Relaxed crystal structures

HgVO3 (P-1), relaxed in r2SCAN:
{"group": "P-1", "cell": {"a": 3.578, "b": 4.895, "c": 8.611, "alpha": 93.28, "beta": 78.86, "gamma": 88.55}, "sites": [["Hg", "2i", 0.8571, 0.6818, 0.4254], ["V", "2i", 0.6776, 0.1174, 0.1375], ["O", "2i", 0.6559, 0.4452, 0.1588], ["O", "2i", 0.6072, 1.0105, 0.3276], ["O", "2i", 0.2064, 0.02, 0.09]]}

Hg3V2O6 (P-1), relaxed in r2SCAN:
{"group": "P-1", "cell": {"a": 3.58, "b": 4.874, "c": 10.168, "alpha": 102.57, "beta": 92.32, "gamma": 89.79}, "sites": [["Hg", "1h", 0.5, 0.5, 0.5], ["Hg", "2i", 0.1422, 0.7866, 0.3444], ["V", "2i", 0.7589, 0.1588, 0.117], ["O", "2i", 0.7587, 0.4955, 0.1343], ["O", "2i", 0.7899, 0.1032, 0.2774], ["O", "2i", 0.2577, 0.0484, 0.0765]]}

Hg3V2O6 (P-1), relaxed in HSEsol:
{"group": "P-1", "cell": {"a": 3.546, "b": 4.962, "c": 10.128, "alpha": 103.76, "beta": 93.09, "gamma": 88.46}, "sites": [["Hg", "1h", 0.5, 0.5, 0.5], ["Hg", "2i", 0.1251, 0.7799, 0.3473], ["V", "2i", 0.7595, 0.152, 0.1184], ["O", "2i", 0.7518, 0.4802, 0.1411], ["O", "2i", 0.7968, 0.0908, 0.2753], ["O", "2i", 0.2591, 0.0482, 0.0753]]}

AuVO3 (Imma), relaxed in r2SCAN:
{"group": "Imma", "cell": {"a": 3.599, "b": 6.328, "c": 16.767}, "sites": [["Au", "4a", 0, 0, 0], ["V", "4e", 0, 0.25, 0.1742], ["O", "4e", 0, 0.25, 0.2923], ["O", "8h", 0, 0.0341, 0.1176]]}

AuVO3 (Fmmm), relaxed in r2SCAN:
{"group": "Fmmm", "cell": {"a": 5.807, "b": 6.743, "c": 15.825}, "sites": [["Au", "8h", 0, 0.2247, 0], ["V", "8i", 0, 0, 0.1865], ["O", "8d", 0.25, 0, 0.25], ["O", "16m", 0, 0.2048, 0.1267]]}

Hg2VO3 (P-1), relaxed in r2SCAN:
{"group": "P-1", "cell": {"a": 3.578, "b": 4.876, "c": 11.523, "alpha": 86.23, "beta": 84.95, "gamma": 89.08}, "sites": [["Hg", "2i", 0.3638, 0.1846, 0.4234], ["Hg", "2i", 0.0359, 0.5837, 0.2983], ["V", "2i", 0.7173, 0.0925, 0.1009], ["O", "2i", 0.7061, 0.4188, 0.1148], ["O", "2i", 0.6901, 0.9454, 0.2408], ["O", "2i", 0.2305, 0.0042, 0.0664]]}

AgVO3 (Fmmm), relaxed in r2SCAN:
{"group": "Fmmm", "cell": {"a": 5.853, "b": 6.91, "c": 15.945}, "sites": [["Ag", "8h", 0, 0.2259, 0], ["V", "8i", 0, 0, 0.188], ["O", "8d", 0.25, 0, 0.25], ["O", "16m", 0, 0.1969, 0.128]]}

Hg3V2O6 (C2/m), relaxed in r2SCAN:
{"group": "C2/m", "cell": {"a": 21.328, "b": 3.552, "c": 5.432, "beta": 103.3}, "sites": [["Hg", "2a", 0, 0, 0], ["Hg", "4i", 0.0768, 0, 0.4496], ["V", "4i", 0.1932, 0, 0.0386], ["O", "4i", 0.1841, 0, 0.3246], ["O", "4i", 0.1169, 0, 0.8503], ["O", "4i", 0.2864, 0, 0.0281]]}

Hg3V2O6 (P21/c), relaxed in r2SCAN:
{"group": "P2_1/c", "cell": {"a": 4.873, "b": 3.579, "c": 20.541, "beta": 105.09}, "sites": [["Hg", "2a", 0, 0, 0], ["Hg", "4e", 0.4426, 0.6613, 0.0778], ["V", "4e", 0.0419, 0.3053, 0.1915], ["O", "4e", 0.3615, 0.3043, 0.183], ["O", "4e", 0.8258, 0.3166, 0.1113], ["O", "4e", 0.9719, 0.8077, 0.2118]]}

Hg3V2O6 (P-1), relaxed in r2SCAN:
{"group": "P-1", "cell": {"a": 3.528, "b": 5.085, "c": 10.188, "alpha": 82.7, "beta": 80.67, "gamma": 69.1}, "sites": [["Hg", "1g", 0, 0.5, 0.5], ["Hg", "2i", 0.9013, 0.1769, 0.3366], ["V", "2i", 0.8267, 0.7713, 0.0881], ["O", "2i", 0.9822, 0.4241, 0.1223], ["O", "2i", 0.6898, 0.8946, 0.2427], ["O", "2i", 0.3089, 0.8462, 0.0409]]}

HgVO3 (P-1), relaxed in HSEsol:
{"group": "P-1", "cell": {"a": 3.521, "b": 4.941, "c": 8.762, "alpha": 96.65, "beta": 86.74, "gamma": 69.32}, "sites": [["Hg", "2i", 0.9437, 0.3376, 0.386], ["V", "2i", 0.8271, 0.8205, 0.1011], ["O", "2i", 0.9823, 0.4853, 0.1424], ["O", "2i", 0.7028, 1.026, 0.274], ["O", "2i", 0.3096, 0.8679, 0.0476]]}
